Relaxed structures from a DFT study of atomic H adsorbed on α-cristobalite SiO2(101) with 4.9 single silanols per nm²

They can include metastable forms and reference structures, such as a clean host or a free molecule. Learned potentials proposed many of the starting structures, and made any amorphous part.

A slab (H17O64Si32, net moment 1 μB), relaxed in r2SCAN+rVV10 with the first 40 atoms held:
113
Lattice="12.8567 0 0 -2.0524 12.6918 0 0 0 25" pbc="T T F"
H 7.08 2.814 5
H 3.353 5.987 5
H -0.375 9.16 5
H 8.755 12.333 5
H 1.73 0.184 5.474
H 10.859 3.357 5.474
H 7.132 6.53 5.474
H 3.405 9.703 5.474
O 5.86 1.102 6.332
O 2.133 4.275 6.332
O 11.262 7.448 6.332
O 7.535 10.621 6.332
Si 6.589 2.542 6.355
Si 2.862 5.715 6.355
Si -0.866 8.888 6.355
Si 8.264 12.061 6.355
Si 2.254 0.294 6.843
O 9.267 0.518 6.773
Si 11.383 3.467 6.843
O 5.539 3.691 6.773
Si 7.656 6.64 6.843
O 1.812 6.864 6.773
Si 3.929 9.813 6.843
O 10.941 10.037 6.773
O 0 2.816 6.898
O 9.129 5.989 6.898
O 5.402 9.162 6.898
O 1.675 12.335 6.898
Si 5.232 0.017 7.345
O 2.383 1.84 7.29
Si 1.505 3.19 7.345
O 11.512 5.013 7.29
Si 10.634 6.363 7.345
O 7.785 8.186 7.29
Si 6.907 9.536 7.345
O 4.058 11.358 7.29
O 7.806 2.577 7.414
O 4.078 5.75 7.414
O 0.351 8.923 7.414
O 9.48 12.096 7.414
Si 9.105 1.718 7.854
O 10.407 2.675 7.864
Si 5.378 4.892 7.854
O 6.68 5.848 7.863
Si 1.651 8.065 7.853
O 2.953 9.021 7.863
Si 10.78 11.238 7.853
O -0.775 12.194 7.863
O 5.248 0.66 8.823
O 1.518 3.832 8.823
O 10.65 7.005 8.824
O 6.923 10.178 8.823
O 8.916 1.147 9.354
O 5.187 4.322 9.354
O 1.46 7.494 9.352
O 10.59 10.665 9.352
O 0.039 2.19 10.245
O 9.173 5.361 10.242
O 5.447 8.533 10.243
O 1.716 11.709 10.24
Si 4.564 0.429 10.261
Si 0.835 3.602 10.262
Si 9.966 6.773 10.261
Si 6.24 9.946 10.261
O 3.554 1.646 10.585
O -0.171 4.821 10.588
O 8.956 7.991 10.583
O 5.229 11.163 10.583
Si 9.372 1.367 10.894
Si 5.646 4.542 10.893
Si 1.919 7.718 10.89
Si 11.048 10.887 10.892
O 10.842 0.763 11.161
O 7.116 3.938 11.158
O 3.388 7.111 11.156
O -0.339 10.283 11.158
O 9.487 2.936 11.258
O 5.759 6.11 11.26
O 2.036 9.286 11.254
O -1.694 12.456 11.254
O 5.72 0.447 11.392
Si 12.39 1.144 11.384
O 1.993 3.619 11.392
Si 8.664 4.318 11.383
O 11.121 6.793 11.395
Si 4.936 7.491 11.384
O 7.396 9.966 11.393
Si 1.209 10.666 11.382
Si 3.318 2.759 11.742
Si -0.408 5.936 11.743
Si 8.72 9.104 11.74
Si 4.992 12.276 11.74
O 8.311 0.585 11.834
O 4.587 3.758 11.834
O 0.856 6.941 11.832
O 9.988 10.105 11.833
O -0.225 1.822 12.846
O 8.903 5.001 12.843
O 5.172 8.176 12.844
O 1.449 11.348 12.842
O 4.64 11.542 13.15
H 0.682 1.78 13.18
O 2.966 2.027 13.153
H 9.808 4.953 13.182
O -0.755 5.21 13.158
H 6.077 8.13 13.182
O 8.369 8.371 13.151
H 2.356 11.304 13.177
H 3.36 1.165 13.324
H -0.342 4.36 13.342
H 8.759 7.506 13.317
H 5.027 10.675 13.315
H 2.729 5.416 13.596

A slab (H17O64Si32, net moment 1 μB), relaxed in r2SCAN+rVV10 with the first 40 atoms held:
113
Lattice="12.8567 0 0 -2.0524 12.6918 0 0 0 25" pbc="T T F"
H 7.08 2.814 5
H 3.353 5.987 5
H -0.375 9.16 5
H 8.755 12.333 5
H 1.73 0.184 5.474
H 10.859 3.357 5.474
H 7.132 6.53 5.474
H 3.405 9.703 5.474
O 5.86 1.102 6.332
O 2.133 4.275 6.332
O 11.262 7.448 6.332
O 7.535 10.621 6.332
Si 6.589 2.542 6.355
Si 2.862 5.715 6.355
Si -0.866 8.888 6.355
Si 8.264 12.061 6.355
Si 2.254 0.294 6.843
O 9.267 0.518 6.773
Si 11.383 3.467 6.843
O 5.539 3.691 6.773
Si 7.656 6.64 6.843
O 1.812 6.864 6.773
Si 3.929 9.813 6.843
O 10.941 10.037 6.773
O 0 2.816 6.898
O 9.129 5.989 6.898
O 5.402 9.162 6.898
O 1.675 12.335 6.898
Si 5.232 0.017 7.345
O 2.383 1.84 7.29
Si 1.505 3.19 7.345
O 11.512 5.013 7.29
Si 10.634 6.363 7.345
O 7.785 8.186 7.29
Si 6.907 9.536 7.345
O 4.058 11.358 7.29
O 7.806 2.577 7.414
O 4.078 5.75 7.414
O 0.351 8.923 7.414
O 9.48 12.096 7.414
Si 10.775 11.237 7.849
Si 9.107 1.72 7.852
O 10.408 2.676 7.863
Si 5.378 4.893 7.854
O 6.68 5.847 7.863
Si 1.65 8.066 7.854
O 2.953 9.02 7.865
O -0.773 12.187 7.866
O 5.256 0.622 8.842
O 1.533 3.826 8.826
O 10.668 7.01 8.82
O 6.927 10.18 8.822
O 10.53 10.662 9.337
O 8.929 1.153 9.352
O 5.191 4.329 9.358
O 1.452 7.508 9.36
O 0.121 2.124 10.239
O 9.208 5.331 10.209
O 5.466 8.518 10.231
Si 4.616 0.395 10.303
Si 0.874 3.557 10.269
Si 9.991 6.747 10.254
Si 6.26 9.932 10.265
O 1.738 11.69 10.307
O 3.615 1.623 10.624
O -0.164 4.748 10.608
O 8.966 7.944 10.593
O 5.251 11.141 10.613
Si 9.409 1.368 10.885
Si 5.67 4.543 10.892
Si 1.92 7.689 10.9
Si 11.038 10.832 10.862
O -0.35 10.183 11.01
O 10.881 0.755 11.126
O 7.143 3.934 11.132
O 3.4 7.096 11.127
O 9.528 2.934 11.263
O 5.781 6.109 11.273
O 2.011 9.245 11.338
O -1.673 12.388 11.272
O 5.771 0.397 11.431
Si 12.434 1.094 11.376
O 2.034 3.594 11.396
Si 8.691 4.308 11.363
O 11.15 6.753 11.384
Si 4.943 7.485 11.372
O 7.426 9.931 11.384
Si 1.162 10.618 11.37
Si -0.395 5.88 11.745
Si 8.733 9.057 11.749
O 8.354 0.602 11.83
Si 3.365 2.749 11.761
O 4.623 3.761 11.845
O 0.88 6.871 11.835
O 10.014 10.044 11.837
Si 5.065 12.252 11.786
O -0.19 1.78 12.837
O 8.917 5.021 12.814
O 5.134 8.188 12.831
O 1.287 11.352 12.821
H 0.716 1.74 13.175
O 3.02 2.039 13.185
H 9.816 4.965 13.166
O -0.752 5.168 13.167
H 6.035 8.193 13.182
O 8.388 8.32 13.158
H 4.834 10.585 13.25
O 4.932 11.543 13.232
H -0.383 4.294 13.332
H 8.693 7.412 13.268
H 3.482 1.219 13.39
H 1.215 10.81 13.609
H 8.249 11.789 13.569

A slab (H17O64Si32, net moment 1 μB), relaxed in r2SCAN+rVV10 with the first 40 atoms held:
113
Lattice="12.8567 0 0 -2.0524 12.6918 0 0 0 25" pbc="T T F"
H 7.08 2.814 5
H 3.353 5.987 5
H -0.375 9.16 5
H 8.755 12.333 5
H 1.73 0.184 5.474
H 10.859 3.357 5.474
H 7.132 6.53 5.474
H 3.405 9.703 5.474
O 5.86 1.102 6.332
O 2.133 4.275 6.332
O 11.262 7.448 6.332
O 7.535 10.621 6.332
Si 6.589 2.542 6.355
Si 2.862 5.715 6.355
Si -0.866 8.888 6.355
Si 8.264 12.061 6.355
Si 2.254 0.294 6.843
O 9.267 0.518 6.773
Si 11.383 3.467 6.843
O 5.539 3.691 6.773
Si 7.656 6.64 6.843
O 1.812 6.864 6.773
Si 3.929 9.813 6.843
O 10.941 10.037 6.773
O 0 2.816 6.898
O 9.129 5.989 6.898
O 5.402 9.162 6.898
O 1.675 12.335 6.898
Si 5.232 0.017 7.345
O 2.383 1.84 7.29
Si 1.505 3.19 7.345
O 11.512 5.013 7.29
Si 10.634 6.363 7.345
O 7.785 8.186 7.29
Si 6.907 9.536 7.345
O 4.058 11.358 7.29
O 7.806 2.577 7.414
O 4.078 5.75 7.414
O 0.351 8.923 7.414
O 9.48 12.096 7.414
Si 9.106 1.719 7.853
O 10.407 2.675 7.864
Si 5.378 4.892 7.853
O 6.679 5.848 7.863
Si 1.651 8.065 7.853
O 2.953 9.021 7.863
Si 10.78 11.238 7.853
O -0.775 12.194 7.863
O 5.249 0.658 8.824
O 1.521 3.831 8.824
O 10.65 7.006 8.823
O 6.921 10.178 8.824
O 8.915 1.146 9.352
O 5.189 4.317 9.352
O 1.462 7.492 9.352
O 10.59 10.666 9.353
O 0.05 2.184 10.247
O 9.177 5.359 10.242
O 5.448 8.533 10.246
O 1.724 11.704 10.243
Si 4.568 0.426 10.263
Si 0.841 3.598 10.264
Si 9.97 6.772 10.263
Si 6.241 9.945 10.264
O 3.557 1.642 10.589
O -0.17 4.814 10.591
O 8.958 7.987 10.591
O 5.234 11.163 10.594
Si 9.378 1.368 10.889
Si 5.651 4.538 10.89
Si 1.924 7.711 10.891
Si 11.053 10.883 10.891
O 10.847 0.759 11.149
O 7.121 3.931 11.152
O 3.393 7.104 11.153
O -0.333 10.278 11.151
O 9.498 2.936 11.253
O 5.768 6.106 11.252
O 2.041 9.279 11.256
O -1.688 12.451 11.259
O 5.724 0.445 11.395
Si 12.394 1.139 11.384
O 1.999 3.619 11.395
Si 8.669 4.314 11.381
O 11.128 6.791 11.393
Si 4.941 7.485 11.383
O 7.401 9.963 11.392
Si 1.214 10.659 11.381
Si 3.324 2.758 11.743
Si -0.404 5.931 11.743
Si 8.725 9.104 11.745
Si 4.999 12.28 11.745
O 8.317 0.591 11.833
O 4.592 3.757 11.833
O 0.864 6.931 11.833
O 9.996 10.1 11.833
O -0.232 1.816 12.848
O 8.904 4.992 12.844
O 5.177 8.159 12.847
O 1.449 11.338 12.844
H 0.671 1.766 13.19
O 2.976 2.031 13.158
H 9.809 4.946 13.182
O -0.754 5.206 13.159
H 6.083 8.115 13.184
O 8.374 8.38 13.16
H 2.352 11.288 13.186
O 4.652 11.561 13.164
H 3.378 1.174 13.335
H -0.349 4.352 13.339
H 8.781 7.526 13.342
H 5.076 10.719 13.359
H 8.171 11.778 13.592

A slab (H17O64Si32, net moment 1 μB), relaxed in r2SCAN+rVV10 with the first 40 atoms held:
113
Lattice="12.8567 0 0 -2.0524 12.6918 0 0 0 25" pbc="T T F"
H 7.08 2.814 5
H 3.353 5.987 5
H -0.375 9.16 5
H 8.755 12.333 5
H 1.73 0.184 5.474
H 10.859 3.357 5.474
H 7.132 6.53 5.474
H 3.405 9.703 5.474
O 5.86 1.102 6.332
O 2.133 4.275 6.332
O 11.262 7.448 6.332
O 7.535 10.621 6.332
Si 6.589 2.542 6.355
Si 2.862 5.715 6.355
Si -0.866 8.888 6.355
Si 8.264 12.061 6.355
Si 2.254 0.294 6.843
O 9.267 0.518 6.773
Si 11.383 3.467 6.843
O 5.539 3.691 6.773
Si 7.656 6.64 6.843
O 1.812 6.864 6.773
Si 3.929 9.813 6.843
O 10.941 10.037 6.773
O 0 2.816 6.898
O 9.129 5.989 6.898
O 5.402 9.162 6.898
O 1.675 12.335 6.898
Si 5.232 0.017 7.345
O 2.383 1.84 7.29
Si 1.505 3.19 7.345
O 11.512 5.013 7.29
Si 10.634 6.363 7.345
O 7.785 8.186 7.29
Si 6.907 9.536 7.345
O 4.058 11.358 7.29
O 7.806 2.577 7.414
O 4.078 5.75 7.414
O 0.351 8.923 7.414
O 9.48 12.096 7.414
Si 9.105 1.718 7.854
O 10.407 2.675 7.863
Si 5.378 4.892 7.853
O 6.679 5.848 7.863
Si 1.651 8.065 7.853
O 2.952 9.021 7.863
Si 10.78 11.238 7.853
O -0.775 12.193 7.863
O 5.249 0.661 8.823
O 1.519 3.832 8.824
O 10.649 7.005 8.823
O 6.922 10.18 8.822
O 8.915 1.147 9.353
O 5.188 4.319 9.352
O 1.466 7.49 9.352
O 10.586 10.666 9.352
O 0.038 2.195 10.247
O 9.171 5.365 10.245
O 5.442 8.539 10.241
O 1.708 11.719 10.239
Si 4.562 0.434 10.259
Si 0.835 3.606 10.263
Si 9.965 6.777 10.262
Si 6.237 9.951 10.259
O 3.556 1.656 10.581
O -0.17 4.827 10.586
O 8.956 7.995 10.584
O 5.227 11.169 10.582
Si 9.371 1.369 10.893
Si 5.646 4.544 10.891
Si 1.921 7.721 10.891
Si 11.045 10.89 10.89
O 10.841 0.765 11.161
O 7.115 3.938 11.159
O 5.762 6.114 11.248
O 3.39 7.118 11.168
O 2.035 9.293 11.24
O -0.342 10.284 11.153
O 9.487 2.938 11.256
O -1.694 12.459 11.251
O 5.717 0.449 11.393
Si 12.389 1.147 11.385
O 1.992 3.625 11.395
Si 8.663 4.319 11.384
O 11.121 6.798 11.394
Si 4.94 7.495 11.383
O 7.393 9.97 11.392
Si 1.205 10.67 11.377
Si 3.318 2.765 11.74
Si -0.408 5.941 11.741
Si 8.718 9.109 11.739
Si 4.99 12.28 11.74
O 8.309 0.589 11.833
O 4.584 3.768 11.835
O 0.857 6.945 11.834
O 9.985 10.11 11.833
O -0.226 1.822 12.848
O 8.902 4.999 12.846
O 5.193 8.174 12.843
O 1.443 11.349 12.839
H 0.681 1.777 13.181
O 2.969 2.03 13.15
H 9.807 4.952 13.183
O -0.756 5.211 13.155
H 6.103 8.133 13.17
O 8.365 8.378 13.151
H 2.343 11.281 13.187
O 4.639 11.546 13.151
H 3.371 1.171 13.323
H -0.351 4.356 13.333
H 8.764 7.52 13.327
H 5.031 10.683 13.322
H 2.734 8.883 14.027
